Relaxed structures from a DFT study of vanadium (V, which isn't a vacancy) on B's site in BN (F-43m)

They can include metastable forms and reference structures, such as a clean host or a free molecule. Learned potentials proposed many of the starting structures, and made any amorphous part.

A periodic cell (B127N128V, charge -1, net moment 3 μB), relaxed in r2SCAN:
256
Lattice="-7.2192 7.2192 7.2192 7.2192 -7.2192 7.2192 7.2192 7.2192 -7.2192" pbc="T T T"
B 7.259 5.385 -5.381
B 5.385 7.26 -5.381
N 4.517 4.518 -4.517
N 8.131 4.473 -4.472
N 6.322 6.322 -4.506
N 4.473 8.132 -4.472
B 3.618 3.618 -3.617
B 7.227 3.596 -3.595
B 5.421 5.421 -3.612
B 3.596 7.227 -3.595
N 4.524 2.716 -2.715
N 8.123 2.697 -2.696
N 2.716 4.525 -2.715
N 6.321 4.513 -2.705
N 4.512 6.322 -2.705
N 2.696 8.123 -2.696
B 3.625 1.82 -1.813
B 7.221 1.801 -1.8
B 10.832 1.799 -1.8
B 1.82 3.625 -1.813
B 5.421 3.617 -1.807
B 9.027 3.605 -1.798
B 3.616 5.422 -1.807
B 7.222 5.415 -1.805
B 1.801 7.222 -1.8
B 5.415 7.223 -1.805
B 3.604 9.027 -1.798
B 1.799 10.832 -1.8
N 1.065 1.066 -1.051
N 4.516 0.907 -0.905
N 8.121 0.9 -0.9
N 2.749 2.75 -0.909
N 6.319 2.708 -0.902
N 9.924 2.707 -0.898
N 0.906 4.517 -0.905
N 4.525 4.525 -0.904
N 8.122 4.512 -0.9
N 2.708 6.319 -0.902
N 6.319 6.32 -0.902
N 0.9 8.122 -0.9
N 4.511 8.122 -0.9
N 2.707 9.925 -0.898
B 3.61 0.003 0.004
B 7.219 0 0
B 1.825 1.826 -0.021
B 5.414 1.805 -0.002
B 9.024 1.805 0.002
B 0.003 3.61 0.004
B 3.624 3.625 -0.008
B 7.219 3.61 0
B 1.804 5.414 -0.002
B 5.419 5.419 -0.003
B -0.001 7.219 0
B 3.609 7.22 0
B 1.804 9.025 0.002
N 4.516 -0.906 0.907
N 8.121 -0.9 0.9
N 2.719 0.901 0.901
N 6.317 0.899 0.899
N 9.923 0.905 0.905
N 0.9 2.719 0.901
N 4.515 2.708 0.898
N 8.12 2.707 0.902
N -0.906 4.517 0.907
N 2.707 4.516 0.898
N 6.317 4.512 0.9
N 0.898 6.318 0.899
N 4.511 6.318 0.9
N -0.901 8.122 0.9
N 2.706 8.121 0.902
N 0.905 9.923 0.905
N 1.065 -1.052 1.066
N -1.052 1.066 1.066
B 3.625 -1.813 1.82
B 7.221 -1.801 1.802
B 10.832 -1.8 1.799
B 1.825 -0.022 1.826
B 5.414 -0.003 1.805
B 9.024 0.002 1.805
B -0.022 1.826 1.826
B 3.608 1.798 1.798
B 7.217 1.798 1.799
B 10.813 1.817 1.817
B -1.814 3.625 1.82
B 1.798 3.609 1.798
B 5.411 3.602 1.796
B 9.018 3.615 1.807
B -0.003 5.414 1.805
B 3.602 5.411 1.796
B 7.216 5.414 1.804
B -1.801 7.222 1.802
B 1.798 7.217 1.799
B 5.413 7.217 1.804
B 0.001 9.025 1.805
B 3.614 9.018 1.807
B -1.8 10.832 1.799
B 1.816 10.814 1.817
N 4.524 -2.715 2.717
N 8.123 -2.696 2.697
N 6.319 -0.903 2.708
N 9.924 -0.899 2.707
N 0.9 0.901 2.719
N 4.515 0.897 2.708
N 8.12 0.902 2.707
N 2.701 2.702 2.702
N 6.315 2.691 2.692
N 9.915 2.715 2.716
N -2.716 4.525 2.717
N 0.897 4.516 2.708
N 4.501 4.502 2.691
N 8.118 4.511 2.704
N -0.903 6.319 2.708
N 2.691 6.316 2.692
N 6.312 6.312 2.702
N -2.696 8.123 2.697
N 0.901 8.121 2.707
N 4.51 8.118 2.704
N -0.899 9.925 2.707
N 2.715 9.915 2.716
N 2.749 -0.909 2.75
N -0.91 2.75 2.75
B 3.618 -3.617 3.619
B 7.227 -3.595 3.597
B 1.82 -1.813 3.626
B 5.421 -1.807 3.617
B 9.027 -1.798 3.605
B 0.003 0.003 3.61
B 3.624 -0.008 3.625
B 7.219 0 3.61
B -1.814 1.82 3.626
B 1.798 1.798 3.609
B 5.411 1.795 3.602
B 9.018 1.807 3.615
B -3.617 3.618 3.619
B -0.009 3.625 3.625
B 3.598 3.599 3.599
B 7.211 3.588 3.588
B -1.808 5.422 3.617
B 1.795 5.411 3.602
B 5.397 5.398 3.587
B -3.596 7.227 3.597
B -0.001 7.22 3.61
B 3.588 7.211 3.589
B 7.218 7.218 3.611
B -1.799 9.027 3.605
B 1.806 9.018 3.615
N 4.517 -4.517 4.518
N 8.131 -4.472 4.474
N 2.716 -2.715 4.525
N 6.321 -2.705 4.513
N 0.906 -0.906 4.517
N 4.525 -0.904 4.526
N 8.122 -0.901 4.512
N -0.906 0.907 4.517
N 2.707 0.897 4.516
N 6.317 0.9 4.512
N -2.716 2.716 4.525
N 0.897 2.708 4.516
N 4.501 2.691 4.502
N 8.118 2.704 4.511
N -4.518 4.518 4.518
N -0.905 4.525 4.526
N 2.691 4.502 4.502
N 6.305 4.459 4.459
N -2.706 6.322 4.513
N 0.9 6.318 4.512
N 4.458 6.305 4.459
N 8.115 6.319 4.508
N -4.473 8.132 4.474
N -0.901 8.122 4.512
N 2.703 8.118 4.511
N 6.318 8.115 4.508
B 7.259 -5.381 5.385
B 5.421 -3.613 5.421
B 3.616 -1.807 5.422
B 7.222 -1.805 5.416
B 1.804 -0.003 5.415
B 5.419 -0.003 5.42
B -0.003 1.805 5.415
B 3.602 1.795 5.412
B 7.216 1.804 5.414
B -1.808 3.617 5.422
B 1.795 3.602 5.412
B 5.397 3.587 5.398
B -3.613 5.421 5.421
B -0.003 5.419 5.42
B 3.587 5.398 5.398
B 7.179 5.368 5.368
B -1.806 7.223 5.416
B 1.804 7.217 5.414
B 5.367 7.179 5.368
B -5.381 7.26 5.385
N 6.111 6.111 6.111
N 6.322 -4.507 6.323
N 4.513 -2.705 6.322
N 2.707 -0.903 6.32
N 6.319 -0.902 6.32
N 0.898 0.899 6.318
N 4.511 0.9 6.318
N -0.903 2.708 6.32
N 2.691 2.691 6.316
N 6.312 2.702 6.313
N -2.706 4.513 6.322
N 0.9 4.512 6.318
N 4.458 4.459 6.306
N 8.115 4.508 6.319
N -4.507 6.322 6.323
N -0.903 6.32 6.32
N 2.702 6.312 6.313
N 4.507 8.115 6.319
B 3.596 -3.595 7.227
B 1.801 -1.801 7.222
B 5.415 -1.805 7.223
B -0.001 0 7.219
B 3.609 0 7.22
B -1.801 1.801 7.222
B 1.798 1.798 7.218
B 5.413 1.804 7.217
B -3.596 3.596 7.227
B -0.001 3.61 7.22
B 3.588 3.588 7.211
B 7.218 3.611 7.218
B -1.806 5.415 7.223
B 1.804 5.414 7.217
B 5.367 5.368 7.18
B 3.61 7.218 7.218
V 7.173 7.174 7.174
B 5.385 -5.381 7.26
B -5.381 5.385 7.26
N 4.473 -4.472 8.132
N 2.696 -2.696 8.124
N 0.9 -0.9 8.122
N 4.511 -0.901 8.123
N -0.901 0.9 8.122
N 2.706 0.902 8.121
N -2.696 2.697 8.124
N 0.901 2.707 8.121
N 4.51 2.704 8.118
N -4.473 4.473 8.132
N -0.901 4.512 8.123
N 2.703 4.511 8.118
N 6.318 4.508 8.115
N 4.507 6.319 8.115
B 3.604 -1.798 9.028
B 1.804 0.002 9.025
B 0.001 1.805 9.025
B 3.614 1.807 9.019
B -1.799 3.605 9.028
B 1.806 3.615 9.019
N 2.707 -0.899 9.925
N 0.905 0.905 9.924
N -0.899 2.707 9.925
N 2.715 2.715 9.916
B 1.799 -1.8 10.833
B -1.8 1.799 10.833
B 1.816 1.817 10.814
